Relaxed point defects in BPH (P63mc)

Each is one defect in a periodic cell, named by the atoms that it adds and removes. Nearby atoms may have rearranged, and its site needn't be the most stable one. Unless it was free, the lattice is the bulk crystal's, which may come from another functional.

Si in place of one P atom (B24H24P23Si, charge +1), loosely relaxed in r2SCAN:
72
Lattice="9.5877 0 0 4.7939 8.3032 0 0 0 10.6544" pbc="T T T"
B 3.235 1.835 0.009
B 4.821 4.574 0.012
B 7.995 4.627 0.012
B 9.571 7.37 0.016
Si 11.409 4.481 1.82
P 3.32 1.839 1.98
P 6.424 1.824 1.965
P 4.86 4.474 1.982
P 7.926 4.758 1.992
P 9.429 7.375 1.997
H 11.712 6.188 2.204
H 10.131 3.38 2.259
H 7.57 1.144 2.419
H 6.744 7.172 2.397
H 2.193 1.157 2.468
H 4.862 5.793 2.473
B 4.866 0.878 2.695
B 3.3 3.617 2.737
B 6.471 3.644 2.697
B 7.757 6.59 2.679
B 9.642 4.41 2.801
B 10.618 6.065 2.802
P 4.823 0.913 4.673
H 9.518 2.473 4.734
P 3.222 3.668 4.69
P 6.413 3.668 4.677
P 9.579 3.876 4.656
P 11.039 6.377 4.661
P 7.942 6.481 4.669
H 12.219 7.133 4.775
H 2.226 1.255 4.969
H 7.415 1.252 4.988
H 4.811 5.739 4.966
H 6.827 7.125 5.225
B 3.219 1.827 5.34
B 6.416 1.829 5.345
B 4.815 4.588 5.332
B 7.954 4.646 5.369
B 11.222 4.588 5.404
B 9.538 7.391 5.368
P 3.269 1.856 7.301
P 6.366 1.86 7.309
P 4.819 4.54 7.295
P 7.989 4.621 7.341
P 9.574 7.372 7.338
P 11.204 4.595 7.358
H 9.575 2.539 7.606
H 6.981 7.03 7.635
H 12.17 7.034 7.603
H 2.123 1.206 7.787
H 7.513 1.203 7.784
H 4.817 5.863 7.769
B 4.817 0.903 8.015
B 3.227 3.675 7.996
B 6.414 3.681 8.014
B 9.583 3.687 7.978
B 7.981 6.458 7.993
B 11.182 6.458 7.982
P 9.589 3.741 9.944
P 8.03 6.431 9.941
P 11.136 6.426 9.947
P 4.822 0.91 9.994
P 3.24 3.665 9.954
P 6.415 3.674 9.997
H 2.237 1.252 10.323
H 7.419 1.255 10.272
H 9.591 2.422 10.436
H 4.83 5.74 10.352
H 6.888 7.079 10.442
H 12.278 7.078 10.445
B 11.222 4.583 10.551
B 6.426 1.826 10.651

Si in place of one P atom (B24H24P23Si, charge -1), loosely relaxed in r2SCAN:
72
Lattice="9.5877 0 0 4.7939 8.3032 0 0 0 10.6544" pbc="T T T"
B 3.226 1.847 0.004
B 4.811 4.589 0.005
B 7.984 4.606 0.021
B 11.191 4.602 0.02
B 9.583 7.396 0.022
Si 6.423 1.831 1.977
P 3.269 1.867 1.973
P 4.822 4.548 1.976
P 7.983 4.622 2.009
P 11.188 4.604 2.003
P 9.575 7.384 2.008
H 9.571 2.55 2.313
H 6.995 7.024 2.31
H 12.157 7.029 2.312
H 2.062 1.274 2.392
H 4.734 5.894 2.388
H 7.641 1.139 2.496
B 4.785 0.897 2.686
B 3.206 3.694 2.674
B 6.412 3.719 2.688
B 9.585 3.704 2.657
B 11.167 6.445 2.662
B 8.002 6.452 2.652
P 4.793 0.928 4.649
P 9.581 3.755 4.624
P 8.047 6.422 4.621
P 11.12 6.427 4.628
P 3.207 3.692 4.66
P 6.382 3.697 4.654
H 2.201 1.282 4.966
H 7.373 1.288 4.995
H 4.788 5.772 4.973
H 9.575 2.431 5.095
H 6.898 7.077 5.094
H 12.265 7.087 5.102
B 3.2 1.849 5.329
B 6.37 1.862 5.337
B 4.794 4.618 5.33
B 7.977 4.609 5.342
B 11.189 4.604 5.339
B 9.578 7.395 5.348
P 3.243 1.88 7.293
P 6.324 1.891 7.294
P 4.791 4.563 7.293
P 7.98 4.613 7.323
P 11.186 4.608 7.325
P 9.578 7.384 7.326
H 9.576 2.553 7.642
H 6.994 7.024 7.646
H 12.162 7.027 7.641
H 2.094 1.23 7.773
H 7.47 1.235 7.772
H 4.785 5.885 7.77
B 4.784 0.919 8.009
B 3.196 3.698 8.015
B 6.387 3.709 8.012
B 9.582 3.707 7.996
B 7.996 6.45 7.998
B 11.167 6.451 8.001
P 4.826 0.936 9.987
P 3.205 3.692 9.999
P 6.401 3.664 9.991
P 9.585 3.749 9.965
P 8.044 6.425 9.967
P 11.129 6.426 9.971
H 7.411 1.265 10.17
H 2.232 1.269 10.294
H 4.818 5.743 10.302
H 9.576 2.424 10.431
H 6.893 7.08 10.435
H 12.272 7.091 10.44
B 6.432 1.826 10.612

Si in place of one P atom (B48H48P47Si, atomic moments summing to 0.6 μB), relaxed in r2SCAN:
144
Lattice="-9.5877 0 -5.3272 4.7939 8.3032 -5.3272 4.7939 -8.3032 -10.6544" pbc="T T T"
H -0.003 -2.427 -18.874
P -1.604 -4.616 -16.658
P 3.246 -1.873 -16.687
P 4.794 0.925 -16.652
H -0.004 -2.541 -16.332
H -2.197 1.275 -16.334
H 2.205 1.267 -16.331
H -2.101 -1.223 -16.223
H 2.1 -1.212 -16.215
H 0.014 2.428 -16.138
B -1.597 -6.453 -15.982
B -3.198 -3.685 -16.013
B -0.011 -3.695 -15.982
B 3.18 -3.689 -15.972
B 4.788 -0.912 -15.971
B 3.201 1.843 -15.971
P -1.541 -6.435 -14.014
P 1.541 -6.426 -14.02
P -0.016 -3.756 -14.017
P 3.195 -3.679 -13.993
P 6.383 -3.686 -13.991
Si -3.208 -3.649 -14.006
P 4.793 -0.923 -13.992
P -3.253 1.887 -14.017
P 3.251 1.879 -14.008
P 6.336 1.877 -14.018
P -1.59 4.622 -13.981
H 2.203 -1.267 -13.669
H 7.385 -1.264 -13.708
H 0.001 2.544 -13.665
H -4.854 -5.851 -13.628
H -2.184 -1.16 -13.636
H -2.682 -7.103 -13.542
H -0.018 -2.436 -13.54
H -2.107 1.232 -13.538
H 2.106 1.223 -13.53
H 7.475 1.207 -13.544
B 0.005 -7.4 -13.305
B -4.821 -4.699 -13.278
B -1.561 -4.662 -13.256
B 1.606 -4.61 -13.302
B 4.783 -4.618 -13.338
B -3.162 -1.778 -13.292
B 3.202 -1.844 -13.318
B 6.389 -1.836 -13.34
B 4.793 0.915 -13.301
B -3.186 3.703 -13.304
B 0.004 3.698 -13.316
B 3.192 3.7 -13.3
P 4.801 -4.552 -11.379
P -6.318 -1.881 -11.356
P 6.343 -1.88 -11.38
P 0.002 3.758 -11.352
P -1.542 6.43 -11.354
P -4.788 -4.574 -11.342
P -1.584 -4.627 -11.313
P 1.601 -4.617 -11.322
P -3.231 -1.857 -11.348
P 3.259 -1.874 -11.348
P -4.791 0.927 -11.325
P 4.799 0.926 -11.32
P -3.199 3.692 -11.323
P 3.205 3.693 -11.32
P 6.399 3.689 -11.32
H 2.592 -7.033 -11.011
H 0.004 -2.542 -11.01
H -2.202 1.277 -11.011
H 2.208 1.278 -11.013
H -4.794 5.766 -11.015
H 4.796 -5.871 -10.895
H 2.11 -1.216 -10.88
H 0.001 2.435 -10.881
H -2.689 7.089 -10.882
H -2.102 -1.207 -10.82
B 1.593 -6.457 -10.657
B -3.201 1.853 -10.658
B 3.207 1.853 -10.657
B 6.391 1.851 -10.655
B -4.794 4.614 -10.659
B 4.801 4.613 -10.658
B -6.39 -3.692 -10.632
B -3.186 -3.681 -10.636
B 0.008 -3.692 -10.648
B 3.201 -3.695 -10.639
B -4.786 -0.911 -10.634
B 4.807 -0.913 -10.639
B -1.607 4.613 -10.641
B 1.607 4.613 -10.638
P -3.198 -3.677 -8.658
P 0.009 -3.746 -8.688
P 3.23 -3.699 -8.658
P -4.793 -0.921 -8.656
P 4.822 -0.914 -8.653
P -6.337 1.876 -8.697
P -3.252 1.882 -8.691
P 3.252 1.887 -8.692
P -4.798 4.554 -8.694
P -1.599 4.616 -8.659
P 1.593 4.616 -8.658
P 4.797 4.559 -8.691
P 0.001 7.372 -8.659
H 2.234 -1.291 -8.354
H -0.003 2.544 -8.351
H -2.592 7.032 -8.356
H 2.589 7.033 -8.351
H -7.383 -1.269 -8.35
H -2.2 -1.261 -8.336
H 0.011 -2.425 -8.213
H -7.482 1.215 -8.222
H -2.105 1.224 -8.219
H 2.108 1.222 -8.221
H 4.795 5.884 -8.223
B 1.614 -4.612 -7.972
B 3.237 -1.859 -7.995
B -6.384 -1.843 -7.992
B -3.197 -1.84 -7.987
B -4.793 0.917 -7.975
B 4.79 0.926 -7.979
B -6.399 3.69 -7.982
B -3.193 3.698 -7.978
B -0.003 3.697 -7.996
B 3.189 3.703 -7.977
B -1.595 6.456 -7.998
B 1.593 6.454 -7.994
P -3.251 -1.873 -6.023
P -4.795 0.932 -5.994
P -3.207 3.69 -5.995
P 3.201 3.69 -5.996
P -0.004 3.757 -6.03
P 1.539 6.425 -6.03
H 0.007 -2.538 -5.687
H -7.385 1.266 -5.68
H -2.202 1.276 -5.687
H 2.204 1.271 -5.693
H 2.117 -1.224 -5.567
H -0.006 2.433 -5.561
H 2.684 7.088 -5.559
H -2.106 -1.212 -5.549
B -4.795 -0.908 -5.312
B 3.201 1.847 -5.335
B -3.201 1.85 -5.332
B 1.603 4.608 -5.315
H -0.01 2.537 -3.051
H -2.104 1.221 -2.894
